Relaxed structures: P42/mnm TiO2(110) on R-3c TeO3(12-32)

3 cells of TiO2(110) on 1 of TeO3(12-32), with [1-1-1] along [2-201]; the film is strained by +3.5% and −2.9% in the plane and −0.8% along its normal. The learned potential PET-MAD placed the film on the substrate, for up to three pairs of terminations. DFT then relaxed up to 6 Å on each side of the interface, with the rest of the substrate held and the rest of the film rigid, and the same atoms of each slab alone.

The interface (144 O, 24 Te and 36 Ti atoms), relaxed in r2SCAN+rVV10:
204
Lattice="7.1196 0 0 2.9277 8.1217 0 0 0 53.76" pbc="T T F"
O 3.658 5.203 7.272
O 8.131 5.152 8.157
O 5.44 1.128 8.71
Te 2.784 5.387 8.84
Te 6.191 5.373 8.848
O 6.523 7.26 8.981
O 4.261 1.736 9.068
O 1.329 0.481 9.577
O 9.203 6.935 9.723
O 4.449 5.697 9.769
O 2.383 3.972 10.091
Te 3.166 0.474 10.355
Te 6.64 0.577 10.38
O 7.025 2.445 10.636
O 6.898 5.045 10.613
O 4.91 0.542 11.22
O 4.716 3.448 11.271
O 2.541 1.839 11.571
O 5.66 7.285 11.682
Te 2.933 3.689 11.936
Te 6.484 3.732 11.965
O 0.205 0.088 12.104
O 3.262 5.564 12.213
O 8.274 3.904 12.622
O 8.05 6.633 12.828
O 5.856 5.059 13.183
O 6.119 2.365 13.255
Te 2.714 6.911 13.49
Te 6.275 6.914 13.497
O 3.504 3.303 13.726
O 3.715 0.634 13.847
O 4.497 7.121 14.162
O 1.358 1.783 14.405
O 6.333 0.148 14.72
O 2.352 5.601 14.842
Te 3.138 1.989 15.06
Te 6.698 1.989 15.06
O 6.853 6.5 15.278
O 7.064 3.83 15.399
O 4.918 2.196 15.715
O 4.708 4.979 15.957
O 2.562 3.345 16.273
O 2.773 0.675 16.394
Te 2.928 5.186 16.612
Te 6.487 5.186 16.612
O 7.274 1.574 16.831
O 3.293 7.027 16.952
O 8.267 5.392 17.267
O 5.129 0.054 17.51
O 5.911 6.541 17.825
O 6.122 3.872 17.946
Te 3.349 0.261 18.165
Te 6.909 0.261 18.165
O 3.504 4.771 18.383
O 3.715 2.102 18.504
O 1.569 0.467 18.819
O 1.359 3.251 19.062
O 6.333 1.616 19.377
O 9.471 7.069 19.499
Te 3.138 3.457 19.717
Te 6.698 3.457 19.717
O 6.853 7.967 19.935
O 7.064 5.298 20.057
O 4.918 3.664 20.372
O 4.708 6.447 20.615
O 2.562 4.812 20.93
O 2.74 2.102 20.988
Te 2.932 6.643 21.318
Te 6.49 6.634 21.3
O 7.301 3.081 21.497
O 0.401 0.376 21.685
O 8.267 6.905 21.929
O 5.179 1.493 22.155
O 5.922 8.044 22.501
Te 3.374 1.766 22.726
O 6.123 5.366 22.672
Te 6.946 1.787 22.829
O 3.749 3.583 23.014
O 3.44 6.228 23.126
O 1.615 1.946 23.496
O 8.454 4.812 23.672
O 6.384 3.047 24.12
O 6.527 0.506 24.297
Te 3.112 4.744 24.432
O 3.997 1.512 24.547
Te 6.731 4.925 24.513
O 7.069 6.914 24.624
O 4.897 5.141 25
O 4.713 7.929 25.311
Te 3.607 0.172 25.722
O 2.765 3.585 25.757
O 2.608 6.141 25.809
Te 2.899 7.925 25.923
O 7.167 4.779 26.259
O 5.292 0.061 26.644
O 3.12 1.279 27.126
O 0.484 0.205 27.68
O 6.104 2.743 27.792
O 4.742 5.638 27.8
Ti 5.502 4.236 28.679
O 3.684 3.4 28.944
O 2.297 6.118 28.936
Ti 3.252 1.538 28.963
Ti 6.76 1.643 29.047
O 1.481 2.356 29.015
O 7.24 5.035 28.996
Ti 4.168 6.778 29.09
O 5.877 7.665 29.056
O 5.091 0.687 29.16
Ti 1.907 4.231 29.184
Ti 7.671 6.945 29.267
O 0.462 0.136 30.305
O 6.172 2.9 30.308
O 4.749 5.515 30.309
O 3.273 1.5 31.011
O 1.925 4.224 30.991
O 7.655 6.888 31.05
Ti 0.423 0.145 32.159
O 5.743 0.952 32.243
Ti 2.619 2.809 32.244
Ti 6.17 2.867 32.222
Ti 3.965 0.197 32.275
O 0.857 2.062 32.26
O 4.348 3.656 32.275
O 6.586 4.757 32.271
Ti 4.787 5.546 32.251
O 2.958 6.36 32.271
O 5.204 7.441 32.252
Ti 8.349 5.568 32.424
O 3.305 1.497 33.525
O 1.908 4.205 33.525
O 7.63 6.912 33.525
O 0.446 0.144 34.221
O 6.168 2.852 34.221
O 4.771 5.559 34.221
O 5.112 0.693 35.479
Ti 3.307 1.498 35.482
Ti 6.867 1.498 35.483
O 1.5 2.304 35.485
O 3.715 3.4 35.479
Ti 1.91 4.205 35.482
Ti 5.47 4.205 35.483
O 7.222 5.011 35.485
O 2.317 6.108 35.479
Ti 4.073 6.912 35.483
Ti 7.632 6.912 35.482
O 5.825 7.718 35.485
O 0.444 0.144 36.743
O 6.167 2.851 36.743
O 4.769 5.558 36.743
O 3.307 1.498 37.44
O 1.909 4.205 37.44
O 7.632 6.913 37.44
Ti 0.446 0.144 38.701
Ti 4.006 0.144 38.701
O 5.758 0.951 38.704
O 0.853 2.047 38.698
Ti 2.609 2.851 38.701
Ti 6.168 2.851 38.701
O 4.361 3.658 38.704
O 6.576 4.754 38.698
Ti 4.771 5.559 38.701
Ti 8.331 5.559 38.701
O 2.964 6.365 38.704
O 5.178 7.461 38.698
O 3.305 1.497 39.962
O 1.908 4.205 39.962
O 7.63 6.912 39.962
O 0.446 0.144 40.658
O 6.168 2.852 40.658
O 4.771 5.559 40.658
Ti 6.884 1.504 41.801
Ti 5.487 4.211 41.801
Ti 4.09 6.918 41.801
O 5.142 0.703 41.949
O 1.469 2.297 41.947
O 3.744 3.41 41.949
O 7.191 5.005 41.947
O 2.347 6.117 41.949
O 5.794 7.712 41.947
Ti 3.328 1.496 42.058
Ti 1.931 4.204 42.058
Ti 7.653 6.911 42.058
O 0.443 0.144 43.168
O 6.165 2.852 43.168
O 4.768 5.559 43.168
O 3.306 1.498 43.887
O 1.908 4.205 43.887
O 7.631 6.913 43.887
Ti 0.45 0.142 44.942
Ti 6.172 2.849 44.942
Ti 4.775 5.556 44.942
O 5.794 0.977 45.267
O 0.813 2.022 45.268
O 4.396 3.684 45.267
O 6.536 4.729 45.268
O 2.999 6.391 45.267
O 5.138 7.436 45.268
Ti 4.007 0.146 45.391
Ti 2.61 2.854 45.391
Ti 8.332 5.561 45.391
O 3.306 1.499 46.415
O 1.909 4.206 46.415
O 7.631 6.913 46.415

The strained slab of P42/mnm TiO2(110) alone (72 O and 36 Ti atoms), relaxed in r2SCAN+rVV10:
108
Lattice="7.1196 0 0 2.9277 8.1217 0 0 0 32" pbc="T T F"
O 0.468 0.096 6.683
O 6.191 2.803 6.682
O 4.793 5.51 6.683
Ti 6.91 1.408 7.706
Ti 5.512 4.115 7.706
Ti 4.116 6.822 7.707
O 5.087 0.636 7.819
O 1.551 2.304 7.816
O 3.69 3.343 7.818
O 7.273 5.011 7.817
O 2.293 6.05 7.819
O 5.876 7.719 7.816
Ti 3.314 1.477 8.137
Ti 1.915 4.185 8.137
Ti 7.64 6.892 8.137
O 0.434 0.151 9.218
O 6.156 2.859 9.218
O 4.759 5.566 9.217
O 3.306 1.487 9.917
O 1.908 4.194 9.916
O 7.63 6.901 9.916
Ti 0.452 0.131 11.047
Ti 6.178 2.838 11.047
Ti 4.777 5.546 11.047
O 5.726 0.938 11.161
O 0.878 2.049 11.16
O 4.328 3.646 11.161
O 6.601 4.756 11.161
O 2.932 6.352 11.161
O 5.204 7.463 11.161
Ti 4.006 0.14 11.284
Ti 2.611 2.848 11.283
Ti 8.331 5.554 11.285
O 3.303 1.493 12.436
O 1.905 4.2 12.436
O 7.628 6.907 12.436
O 0.443 0.14 13.132
O 6.165 2.847 13.132
O 4.768 5.554 13.132
O 5.109 0.689 14.39
Ti 3.304 1.493 14.393
Ti 6.864 1.493 14.394
O 1.497 2.3 14.396
O 3.712 3.396 14.39
Ti 1.907 4.2 14.393
Ti 5.467 4.2 14.394
O 7.22 5.007 14.396
O 2.314 6.103 14.39
Ti 4.07 6.908 14.394
Ti 7.629 6.908 14.393
O 5.822 7.714 14.396
O 0.442 0.139 15.655
O 6.164 2.846 15.655
O 4.767 5.554 15.655
O 3.304 1.494 16.351
O 1.907 4.201 16.351
O 7.629 6.908 16.351
Ti 0.443 0.14 17.612
Ti 4.003 0.14 17.612
O 5.756 0.946 17.615
O 0.851 2.042 17.609
Ti 2.606 2.847 17.612
Ti 6.165 2.847 17.612
O 4.358 3.653 17.615
O 6.573 4.749 17.609
Ti 4.768 5.554 17.612
Ti 8.328 5.554 17.612
O 2.961 6.36 17.615
O 5.176 7.457 17.609
O 3.303 1.493 18.873
O 1.905 4.2 18.873
O 7.628 6.907 18.873
O 0.443 0.14 19.57
O 6.165 2.847 19.57
O 4.768 5.554 19.57
Ti 6.882 1.499 20.712
Ti 5.484 4.206 20.712
Ti 4.087 6.913 20.712
O 5.139 0.698 20.86
O 1.466 2.293 20.858
O 3.741 3.405 20.86
O 7.188 5 20.858
O 2.344 6.112 20.86
O 5.791 7.707 20.858
Ti 3.326 1.492 20.969
Ti 1.928 4.199 20.969
Ti 7.651 6.906 20.969
O 0.44 0.14 22.079
O 6.162 2.847 22.079
O 4.765 5.554 22.079
O 3.303 1.494 22.798
O 1.906 4.201 22.798
O 7.628 6.908 22.798
Ti 0.447 0.138 23.853
Ti 6.17 2.845 23.853
Ti 4.772 5.552 23.853
O 5.791 0.972 24.178
O 0.811 2.017 24.179
O 4.394 3.68 24.178
O 6.533 4.724 24.179
O 2.996 6.387 24.178
O 5.136 7.431 24.179
Ti 4.005 0.142 24.302
Ti 2.607 2.849 24.302
Ti 8.33 5.556 24.302
O 3.303 1.494 25.326
O 1.906 4.202 25.326
O 7.628 6.909 25.326
